Relaxed structures: HfNi4Au

In HfNi4Au, every Hf atom was replaced by Ti, Zr or Lu. Each began in the structure of HfNi4Au, and the atoms and the lattice relaxed within its symmetry.

HfNi4Au (F-43m), relaxed in LDA (VASP):
{"group": "F-43m", "cell": {"a": 6.657}, "sites": [["Au", "4c", 0.25, 0.25, 0.25], ["Hf", "4a", 0, 0, 0], ["Ni", "16e", 0.1246, 0.1246, 0.6246]]}

HfNi4Au (F-43m), relaxed in r2SCAN-L (VASP):
{"group": "F-43m", "cell": {"a": 6.787}, "sites": [["Au", "4c", 0.25, 0.25, 0.25], ["Hf", "4a", 0, 0, 0], ["Ni", "16e", 0.1247, 0.1247, 0.6247]]}

HfNi4Au (F-43m), relaxed in HISS (our DFT code):
{"group": "F-43m", "cell": {"a": 6.732}, "sites": [["Au", "4c", 0.25, 0.25, 0.25], ["Hf", "4a", 0, 0, 0], ["Ni", "16e", 0.1246, 0.1246, 0.6246]]}

TiNi4Au (F-43m), relaxed in LDA (VASP):
{"group": "F-43m", "cell": {"a": 6.557}, "sites": [["Au", "4c", 0.25, 0.25, 0.25], ["Ni", "16e", 0.125, 0.125, 0.625], ["Ti", "4a", 0, 0, 0]]}

TiNi4Au (F-43m), relaxed in r2SCAN-L (VASP):
{"group": "F-43m", "cell": {"a": 6.688}, "sites": [["Au", "4c", 0.25, 0.25, 0.25], ["Ni", "16e", 0.125, 0.125, 0.625], ["Ti", "4a", 0, 0, 0]]}

TiNi4Au (F-43m), relaxed in HSE06 (our DFT code):
{"group": "F-43m", "cell": {"a": 6.64}, "sites": [["Au", "4c", 0.25, 0.25, 0.25], ["Ni", "16e", 0.125, 0.125, 0.625], ["Ti", "4a", 0, 0, 0]]}

ZrNi4Au (F-43m), relaxed in LDA (VASP):
{"group": "F-43m", "cell": {"a": 6.684}, "sites": [["Au", "4c", 0.25, 0.25, 0.25], ["Ni", "16e", 0.1246, 0.1246, 0.6246], ["Zr", "4a", 0, 0, 0]]}

ZrNi4Au (F-43m), relaxed in r2SCAN-L (VASP):
{"group": "F-43m", "cell": {"a": 6.817}, "sites": [["Au", "4c", 0.25, 0.25, 0.25], ["Ni", "16e", 0.1246, 0.1246, 0.6246], ["Zr", "4a", 0, 0, 0]]}

ZrNi4Au (F-43m), relaxed in r2SCAN+rVV10 (our DFT code):
{"group": "F-43m", "cell": {"a": 6.751}, "sites": [["Au", "4c", 0.25, 0.25, 0.25], ["Ni", "16e", 0.1245, 0.1245, 0.6245], ["Zr", "4a", 0, 0, 0]]}

ZrNi4Au (F-43m), relaxed in HISS (our DFT code):
{"group": "F-43m", "cell": {"a": 6.75}, "sites": [["Au", "4c", 0.25, 0.25, 0.25], ["Ni", "16e", 0.1246, 0.1246, 0.6246], ["Zr", "4a", 0, 0, 0]]}

ZrNi4Au (F-43m), relaxed in HSE06 (our DFT code):
{"group": "F-43m", "cell": {"a": 6.772}, "sites": [["Au", "4c", 0.25, 0.25, 0.25], ["Ni", "16e", 0.1246, 0.1246, 0.6246], ["Zr", "4a", 0, 0, 0]]}

LuNi4Au (F-43m), relaxed in LDA (VASP):
{"group": "F-43m", "cell": {"a": 6.746}, "sites": [["Au", "4c", 0.25, 0.25, 0.25], ["Lu", "4a", 0, 0, 0], ["Ni", "16e", 0.1245, 0.1245, 0.6245]]}

LuNi4Au (F-43m), relaxed in r2SCAN-L (VASP):
{"group": "F-43m", "cell": {"a": 6.893}, "sites": [["Au", "4c", 0.25, 0.25, 0.25], ["Lu", "4a", 0, 0, 0], ["Ni", "16e", 0.1245, 0.1245, 0.6245]]}

LuNi4Au (F-43m), held on the lattice of HfNi4Au, relaxed in r2SCAN (our DFT code):
{"group": "F-43m", "cell": {"a": 6.749}, "sites": [["Au", "4c", 0.25, 0.25, 0.25], ["Lu", "4a", 0, 0, 0], ["Ni", "16e", 0.1244, 0.1244, 0.6244]]}

LuNi4Au (F-43m), held on the lattice of HfNi4Au, relaxed in PBEsol (our DFT code):
{"group": "F-43m", "cell": {"a": 6.723}, "sites": [["Au", "4c", 0.25, 0.25, 0.25], ["Lu", "4a", 0, 0, 0], ["Ni", "16e", 0.1245, 0.1245, 0.6245]]}

LuNi4Au (F-43m), held on the lattice of HfNi4Au, relaxed in LDA (VASP):
{"group": "F-43m", "cell": {"a": 6.656}, "sites": [["Au", "4c", 0.25, 0.25, 0.25], ["Lu", "4a", 0, 0, 0], ["Ni", "16e", 0.1245, 0.1245, 0.6245]]}

LuNi4Au (F-43m), held on the lattice of HfNi4Au, relaxed in r2SCAN-L (VASP):
{"group": "F-43m", "cell": {"a": 6.787}, "sites": [["Au", "4c", 0.25, 0.25, 0.25], ["Lu", "4a", 0, 0, 0], ["Ni", "16e", 0.1245, 0.1245, 0.6245]]}

LuNi4Au (F-43m), held on the lattice of HfNi4Au, relaxed in r2SCAN+rVV10 (our DFT code):
{"group": "F-43m", "cell": {"a": 6.724}, "sites": [["Au", "4c", 0.25, 0.25, 0.25], ["Lu", "4a", 0, 0, 0], ["Ni", "16e", 0.1243, 0.1243, 0.6243]]}

LuNi4Au (F-43m), held on the lattice of HfNi4Au, relaxed in HSE06 (our DFT code):
{"group": "F-43m", "cell": {"a": 6.755}, "sites": [["Au", "4c", 0.25, 0.25, 0.25], ["Lu", "4a", 0, 0, 0], ["Ni", "16e", 0.1243, 0.1243, 0.6243]]}
